Relaxed surfaces of InAsTe3 (Cm)

Miller indices refer to the conventional cell with roughly a = 15.5 Å, b = 4.2 Å, c = 6.4 Å, beta = 96.2°. A slab's termination, or an adsorbate's site, needn't be the most stable one. Unless it was free, the lattice is the bulk crystal's, which may come from another functional.

A (001) slab (3 As, 3 In and 9 Te atoms), relaxed in r2SCAN with the first 5 atoms held:
15
Lattice="4.1907 0 0 2.0953 7.6965 0 0 0 29.4955" pbc="T T F"
Te 2.095 1.654 12.874
In 4.191 1.786 14.674
As 2.095 5.54 14.934
Te 4.191 4.265 16.211
Te 2.095 7.487 16.622
Te 2.095 1.304 7.087
In 4.191 0.986 8.799
As 2.095 4.612 9.216
Te 4.191 3.423 10.563
Te 2.095 6.697 10.79
Te 2.095 2.536 18.672
In 4.191 2.657 20.45
As 2.095 6.43 20.924
Te 4.191 5.1 22.065
Te 4.191 0.748 22.503
